Relaxed surfaces of Mn4CrO8 (C2/m)

Miller indices refer to the conventional cell with roughly a = 10.5 Å, b = 5.8 Å, c = 6.2 Å, beta = 123.6°. A slab's termination, or an adsorbate's site, needn't be the most stable one. Unless it was free, the lattice is the bulk crystal's, which may come from another functional.

A (010) slab with CO added as an adsorbate (1 C, 4 Cr, 16 Mn and 33 O atoms), relaxed in r2SCAN+U with the first 16 atoms held:
54
Lattice="6.0327 0 0 -0.4235 8.6342 0 0 0 25.7353" pbc="T T F"
O 1.157 0.02 6.038
O 4.54 0.087 6.135
Cr 5.471 8.557 7.008
Mn 2.385 8.158 7.233
Mn 2.704 4.158 7.286
O 2.899 6.149 7.382
O 5.496 6.919 7.445
O 2.74 2.066 7.489
O 5.932 1.853 7.57
O 1.296 0.107 8.686
Mn 1.369 1.992 8.724
Mn 4.191 6.276 8.699
O 4.621 0.055 8.767
Mn 4.376 1.947 8.755
O 1.409 3.895 8.879
O 4.283 3.885 8.864
O 2.739 2.068 10.133
Mn -0.352 8.373 10.119
O 0.121 1.992 10.237
Cr 2.856 4.065 10.21
O 2.967 6.033 10.185
O 5.471 6.254 10.176
Mn -0.078 4.206 10.337
Mn 1.436 1.9 11.646
O 4.217 4.337 11.649
Mn 4.205 6.247 11.58
O 4.352 8.174 11.567
O 1.002 8.632 11.565
O 1.558 3.828 11.689
Mn 2.76 8.512 12.949
O 2.737 1.905 13.039
O 5.541 6.373 13.006
Cr -0.33 8.354 13.023
O 0.229 1.691 13.058
Mn 2.925 4.012 13.109
O 2.917 6.31 13.073
O 1.087 8.17 14.391
O 4.295 8.155 14.396
Mn 1.467 1.963 14.529
O 1.5 4.345 14.48
O 4.188 4.366 14.503
Mn 1.275 6.246 14.475
Mn 4.285 6.24 14.49
O -0.286 6.196 15.636
O 2.914 6.099 15.737
O 0.186 1.877 15.844
O 2.803 2.559 15.772
Mn 5.792 3.904 15.976
Mn 5.506 8.539 15.975
Cr 2.837 4.194 16.24
O 1.498 4.37 17.138
O 4.147 4.233 17.205
C 4.715 7.655 17.88
O 4.325 7.116 18.783

A (010) slab (4 Cr, 16 Mn and 32 O atoms), relaxed in r2SCAN+U with the first 16 atoms held:
52
Lattice="6.0327 0 0 -0.4235 8.6342 0 0 0 25.7353" pbc="T T F"
O 1.157 0.02 6.038
O 4.54 0.087 6.135
Cr 5.471 8.557 7.008
Mn 2.385 8.158 7.233
Mn 2.704 4.158 7.286
O 2.899 6.149 7.382
O 5.496 6.919 7.445
O 2.74 2.066 7.489
O 5.932 1.853 7.57
O 1.296 0.107 8.686
Mn 1.369 1.992 8.724
Mn 4.191 6.276 8.699
O 4.621 0.055 8.767
Mn 4.376 1.947 8.755
O 1.409 3.895 8.879
O 4.283 3.885 8.864
O 2.729 2.07 10.143
Mn -0.355 8.364 10.117
O 0.109 1.996 10.228
Cr 2.853 4.063 10.213
O 2.977 6.032 10.19
O 5.481 6.25 10.171
Mn -0.091 4.204 10.326
O 1.408 0.013 11.571
Mn 1.408 1.916 11.648
Mn 4.209 6.236 11.585
O 4.341 8.165 11.557
O 1.536 3.844 11.679
O 4.21 4.332 11.66
Mn 2.721 8.521 12.91
O 0.181 1.711 13.046
O 2.912 6.313 13.015
Cr -0.369 8.376 13.019
O 2.685 1.929 13.06
Mn 2.876 4.043 13.116
O 5.533 6.386 13.079
O 1.062 8.197 14.37
O 4.224 8.205 14.359
Mn 1.399 1.953 14.537
O 1.4 4.372 14.47
O 4.11 4.418 14.544
Mn 1.165 6.263 14.48
Mn 4.186 6.303 14.507
O 2.73 6.162 15.674
O 5.57 6.368 15.733
O 2.708 2.598 15.785
O 0.11 1.83 15.854
Mn 5.521 8.473 15.945
Mn 5.641 3.849 15.995
Cr 2.692 4.235 16.228
O 1.339 4.401 17.103
O 3.989 4.324 17.197

A (010) slab with H2O added as an adsorbate (4 Cr, 2 H, 16 Mn and 33 O atoms), relaxed in r2SCAN+U with the first 16 atoms held:
55
Lattice="6.0327 0 0 -0.4235 8.6342 0 0 0 25.7353" pbc="T T F"
O 1.157 0.02 6.038
O 4.54 0.087 6.135
Cr 5.471 8.557 7.008
Mn 2.385 8.158 7.233
Mn 2.704 4.158 7.286
O 2.899 6.149 7.382
O 5.496 6.919 7.445
O 2.74 2.066 7.489
O 5.932 1.853 7.57
O 1.296 0.107 8.686
Mn 1.369 1.992 8.724
Mn 4.191 6.276 8.699
O 4.621 0.055 8.767
Mn 4.376 1.947 8.755
O 1.409 3.895 8.879
O 4.283 3.885 8.864
O 2.733 2.063 10.139
Mn -0.365 8.368 10.117
O 0.109 2.005 10.224
Cr 2.86 4.061 10.212
O 2.977 6.026 10.197
O 5.476 6.246 10.18
Mn -0.074 4.207 10.329
O 1.388 0 11.546
Mn 1.412 1.902 11.639
Mn 4.217 6.24 11.6
O 4.336 8.164 11.57
O 1.563 3.83 11.686
O 4.236 4.32 11.653
Mn 2.729 8.468 12.862
O 0.165 1.7 13.023
O 5.527 6.398 13.049
O 2.674 1.869 13.054
Mn 2.954 3.99 13.104
O 2.95 6.305 13.094
Cr -0.342 8.369 13.052
O 1.159 8.166 14.257
O 1.528 4.336 14.423
Mn 1.343 1.876 14.53
Mn 1.278 6.284 14.453
O 4.288 8.257 14.453
O 4.222 4.384 14.551
Mn 4.295 6.28 14.558
O -0.263 6.061 15.638
O 5.884 2.185 15.674
O 2.821 2.361 15.668
Mn 4.319 1.054 15.811
O 2.894 6.111 15.756
Mn 5.746 4.112 15.933
Cr 2.662 4.185 16.06
H 2.948 7.69 16.683
O 1.272 4.222 17.032
O 3.045 8.622 16.957
O 4.132 4.039 17.276
H 4.12 4.614 18.048

A (010) slab with H2O added as an adsorbate (4 Cr, 2 H, 16 Mn and 33 O atoms), relaxed in r2SCAN+U with the first 16 atoms held:
55
Lattice="6.0327 0 0 -0.4235 8.6342 0 0 0 25.7353" pbc="T T F"
O 1.157 0.02 6.038
O 4.54 0.087 6.135
Cr 5.471 8.557 7.008
Mn 2.385 8.158 7.233
Mn 2.704 4.158 7.286
O 2.899 6.149 7.382
O 5.496 6.919 7.445
O 2.74 2.066 7.489
O 5.932 1.853 7.57
O 1.296 0.107 8.686
Mn 1.369 1.992 8.724
Mn 4.191 6.276 8.699
O 4.621 0.055 8.767
Mn 4.376 1.947 8.755
O 1.409 3.895 8.879
O 4.283 3.885 8.864
O 2.738 2.069 10.135
Mn -0.35 8.369 10.119
O 0.12 1.995 10.238
Cr 2.856 4.065 10.209
O 2.976 6.032 10.196
O 5.476 6.245 10.176
Mn -0.075 4.197 10.331
O 1.005 8.632 11.545
O 4.229 4.329 11.635
Mn 4.227 6.239 11.588
O 4.364 8.162 11.571
Mn 1.432 1.893 11.653
O 1.557 3.824 11.698
Mn 2.77 8.47 12.868
O 2.737 1.882 13.042
O 5.558 6.374 13.001
Cr -0.299 8.345 13.048
O 0.229 1.679 13.068
Mn 2.94 3.981 13.09
O 2.947 6.281 13.111
O 1.201 8.168 14.283
O 4.192 4.365 14.44
O 4.322 8.19 14.402
Mn 1.364 6.295 14.524
Mn 4.346 6.259 14.506
Mn 1.469 1.839 14.563
O 1.55 4.326 14.596
O -0.193 6.027 15.608
O 2.89 2.29 15.744
O 0.09 2.198 15.779
O 3.05 6.13 15.815
Mn 4.49 1.039 15.873
Mn -0.083 4.076 15.851
Cr 2.922 4.128 16.156
H 3.45 7.314 16.858
O 4.459 3.985 16.977
O 1.701 4.283 17.178
O 3.734 8.156 17.33
H 4.433 7.893 17.936

A (010) slab (4 Cr, 16 Mn and 32 O atoms), relaxed in r2SCAN+U with the first 16 atoms held:
52
Lattice="6.0327 0 0 -0.4235 8.6342 0 0 0 25.7353" pbc="T T F"
O 1.157 0.02 6.038
O 4.54 0.087 6.135
Cr 5.471 8.557 7.008
Mn 2.385 8.158 7.233
Mn 2.704 4.158 7.286
O 2.899 6.149 7.382
O 5.496 6.919 7.445
O 2.74 2.066 7.489
O 5.932 1.853 7.57
O 1.296 0.107 8.686
Mn 1.369 1.992 8.724
Mn 4.191 6.276 8.699
O 4.621 0.055 8.767
Mn 4.376 1.947 8.755
O 1.409 3.895 8.879
O 4.283 3.885 8.864
O 2.738 2.068 10.136
Mn -0.351 8.366 10.116
O 0.121 1.995 10.239
Cr 2.857 4.066 10.21
O 2.979 6.031 10.197
O 5.481 6.246 10.171
Mn -0.074 4.199 10.33
O 1 8.631 11.541
O 4.231 4.326 11.634
Mn 4.235 6.235 11.591
O 4.367 8.16 11.571
Mn 1.433 1.895 11.653
O 1.557 3.822 11.699
Mn 2.751 8.446 12.839
O 2.745 1.875 13.044
O 5.564 6.378 13.003
Cr -0.296 8.34 13.048
O 0.225 1.677 13.072
Mn 2.938 3.989 13.09
O 2.956 6.282 13.1
O 1.206 8.172 14.279
O 4.203 4.362 14.427
O 4.321 8.199 14.412
Mn 1.368 6.301 14.54
Mn 4.341 6.251 14.516
Mn 1.47 1.846 14.561
O 1.547 4.337 14.598
Mn 4.479 1.176 15.602
O -0.201 6.033 15.612
O 2.871 2.304 15.742
O 0.102 2.221 15.778
O 3.041 6.107 15.787
Mn -0.074 4.11 15.881
Cr 2.913 4.185 16.164
O 4.447 3.961 16.962
O 1.697 4.321 17.192
